Relaxed structures: Im-3m Fe(110) on F-43m CdS(110)

4 cells of Fe(110) on 1 of CdS(110), with [1-10] along [1-10]; the film is strained by +2.7% and +2.7% in the plane and −2.9% along its normal. The learned potential PET-MAD placed the film on the substrate, for up to three pairs of terminations. DFT then relaxed up to 6 Å on each side of the interface, with the rest of the substrate held and the rest of the film rigid, and the same atoms of each slab alone.

The strained slab of Im-3m Fe(110) alone (Fe24), relaxed in r2SCAN+rVV10:
24
Lattice="4.1451 0 0 0 5.862 0 0 0 23.04" pbc="T T F"
Fe 3.075 0.92 6.656
Fe 1.003 2.386 6.656
Fe 3.075 3.851 6.656
Fe 1.003 5.317 6.656
Fe 1.003 0.92 8.573
Fe 3.075 2.386 8.573
Fe 1.003 3.851 8.573
Fe 3.075 5.317 8.573
Fe 3.075 0.92 10.551
Fe 1.003 2.386 10.551
Fe 3.075 3.851 10.551
Fe 1.003 5.317 10.551
Fe 1.003 0.92 12.5
Fe 3.075 2.386 12.5
Fe 1.003 3.851 12.5
Fe 3.075 5.317 12.5
Fe 3.075 0.92 14.459
Fe 1.003 2.386 14.459
Fe 3.075 3.851 14.459
Fe 1.003 5.317 14.459
Fe 1.003 0.92 16.419
Fe 3.075 2.386 16.419
Fe 1.003 3.851 16.419
Fe 3.075 5.317 16.419
